Relaxed surfaces of MgHfO3 (R-3)

Miller indices refer to the conventional cell with roughly a = 5.3 Å, c = 14.1 Å. A slab's termination, or an adsorbate's site, needn't be the most stable one. Unless it was free, the lattice is the bulk crystal's, which may come from another functional.

A (0001) slab with H2O added as an adsorbate (H2Hf12Mg12O37), relaxed in r2SCAN with the first 18 atoms held:
63
Lattice="0 9.1849 0 -7.9543 4.5924 0 0 0 23.8003" pbc="T T F"
Mg -0.004 0.003 6.85
Mg -2.655 4.595 6.853
Mg -5.307 9.188 6.853
O -1.011 1.575 7.148
O -3.515 2.937 7.145
O -6.092 4.681 7.145
O -0.788 4.681 7.145
O -3.663 6.168 7.148
O -6.166 7.53 7.145
O -0.863 7.53 7.146
O -3.44 9.273 7.144
O -6.315 10.76 7.148
Hf -5.307 3.064 8.009
Hf -0.004 3.065 8.009
Hf -2.656 7.657 8.009
Hf -2.656 1.534 8.498
Hf -5.308 6.126 8.498
Hf -0.005 6.127 8.498
O -1.629 3.044 9.43
O -4.513 4.481 9.438
O -7.129 6.26 9.434
O -1.827 6.263 9.432
O -4.276 7.636 9.43
O -7.169 9.073 9.433
O -1.87 9.071 9.432
O -4.477 10.853 9.438
O -6.928 12.229 9.43
Mg -2.65 4.6 10.368
Mg -5.309 9.181 10.354
Mg -0.013 9.188 10.356
Mg -5.304 3.062 10.933
Mg -2.655 7.66 10.935
Mg -0.01 3.06 10.96
O -0.854 1.38 11.849
O -1.055 4.63 11.849
O -6.069 7.771 11.843
O -3.456 3.18 11.893
O -6.33 4.61 11.868
O -3.479 6.014 11.896
O -0.801 7.776 11.859
O -3.674 9.191 11.903
O -6.137 10.586 11.861
Hf -2.65 1.535 12.827
Hf -5.318 6.118 12.794
Hf -0.014 6.124 12.792
Hf -2.638 4.587 13.308
Hf -5.331 9.19 13.276
Hf -0.016 9.191 13.284
O -6.965 6.095 14.106
O -7.129 9.305 14.115
O -7.179 12.165 14.143
O -1.832 2.98 14.169
O -4.44 4.736 14.165
O -1.651 6.094 14.154
O -4.591 7.577 14.241
O -1.8 9.313 14.168
O -4.314 10.667 14.163
Mg -5.309 3.074 14.396
Mg -2.691 7.658 14.378
Mg -7.934 7.65 14.71
H -5.889 7.285 15.844
O -6.644 7.599 16.387
H -6.397 8.496 16.635

A (0001) slab with NH3 added as an adsorbate (H3Hf12Mg12NO36), relaxed in r2SCAN with the first 18 atoms held:
64
Lattice="0 9.1849 0 -7.9543 4.5924 0 0 0 23.8003" pbc="T T F"
Mg -0.004 0.003 6.85
Mg -2.655 4.595 6.853
Mg -5.307 9.188 6.853
O -1.011 1.575 7.148
O -3.515 2.937 7.145
O -6.092 4.681 7.145
O -0.788 4.681 7.145
O -3.663 6.168 7.148
O -6.166 7.53 7.145
O -0.863 7.53 7.146
O -3.44 9.273 7.144
O -6.315 10.76 7.148
Hf -5.307 3.064 8.009
Hf -0.004 3.065 8.009
Hf -2.656 7.657 8.009
Hf -2.656 1.534 8.498
Hf -5.308 6.126 8.498
Hf -0.005 6.127 8.498
O -1.625 3.042 9.429
O -4.515 4.482 9.433
O -7.129 6.263 9.432
O -1.827 6.259 9.436
O -4.279 7.637 9.434
O -7.17 9.072 9.432
O -1.864 9.073 9.436
O -4.476 10.851 9.434
O -6.931 12.228 9.432
Mg 0 0.009 10.363
Mg -2.653 4.587 10.364
Mg -5.317 9.189 10.363
Mg -0.006 3.063 10.932
Mg -2.658 7.656 10.928
Mg -5.31 12.248 10.958
O -3.428 3.182 11.848
O -6.149 10.562 11.848
O -0.83 1.41 11.881
O -6.353 4.633 11.851
O -1.029 4.602 11.884
O -3.483 6.003 11.881
O -6.116 7.771 11.881
O -0.811 7.769 11.88
O -3.68 9.197 11.882
Hf -2.661 1.537 12.805
Hf -5.313 6.12 12.806
Hf -0.002 6.124 12.805
Hf -2.672 4.587 13.294
Hf -5.31 9.201 13.293
Hf -7.95 13.772 13.293
O -4.464 4.71 14.14
O -4.307 10.693 14.136
O -7.161 12.158 14.139
O -1.89 2.978 14.175
O -6.947 6.071 14.171
O -1.649 6.069 14.16
O -4.54 7.576 14.163
O -7.096 9.327 14.174
O -1.789 9.322 14.162
Mg -0.008 3.064 14.334
Mg -2.66 7.655 14.322
Mg -5.311 12.249 14.664
N -5.323 12.201 16.802
H -6.167 11.75 17.134
H -4.528 11.677 17.148
H -5.285 3.947 17.201

A (0001) slab with NH3 added as an adsorbate (H3Hf12Mg12NO36), relaxed in r2SCAN with the first 18 atoms held:
64
Lattice="0 9.1849 0 -7.9543 4.5924 0 0 0 23.8003" pbc="T T F"
Mg -0.004 0.003 6.85
Mg -2.655 4.595 6.853
Mg -5.307 9.188 6.853
O -1.011 1.575 7.148
O -3.515 2.937 7.145
O -6.092 4.681 7.145
O -0.788 4.681 7.145
O -3.663 6.168 7.148
O -6.166 7.53 7.145
O -0.863 7.53 7.146
O -3.44 9.273 7.144
O -6.315 10.76 7.148
Hf -5.307 3.064 8.009
Hf -0.004 3.065 8.009
Hf -2.656 7.657 8.009
Hf -2.656 1.534 8.498
Hf -5.308 6.126 8.498
Hf -0.005 6.127 8.498
O -1.625 3.043 9.429
O -4.517 4.481 9.433
O -7.13 6.263 9.432
O -1.826 6.26 9.438
O -4.278 7.637 9.43
O -7.172 9.071 9.43
O -1.863 9.073 9.438
O -4.477 10.851 9.433
O -6.932 12.228 9.431
Mg -7.952 4.601 10.368
Mg -2.656 4.588 10.359
Mg -5.316 9.188 10.359
Mg -0.004 3.065 10.931
Mg -2.654 7.656 10.928
Mg -5.311 12.246 10.96
O -3.42 3.18 11.844
O -6.358 4.629 11.849
O -6.154 10.563 11.846
O -0.826 1.423 11.897
O -1.019 4.595 11.901
O -3.481 6.001 11.87
O -6.111 7.772 11.868
O -0.811 7.773 11.893
O -3.675 9.197 11.876
Hf -5.314 6.119 12.798
Hf -7.953 10.72 12.822
Hf -2.667 10.717 12.804
Hf -7.944 4.587 13.306
Hf -2.677 4.593 13.286
Hf -5.315 9.194 13.285
O -4.473 4.709 14.119
O -4.315 10.689 14.114
O -1.924 2.984 14.219
O -6.948 6.085 14.16
O -1.655 6.071 14.161
O -4.533 7.573 14.15
O -7.098 9.321 14.17
O -1.788 9.33 14.169
O -7.145 12.162 14.162
Mg -0.029 3.066 14.317
Mg -2.657 7.661 14.336
Mg -5.297 3.063 14.707
H -3.347 2.838 16.129
N -4.249 2.998 16.585
H -4.172 3.851 17.125
H -4.395 11.414 17.227
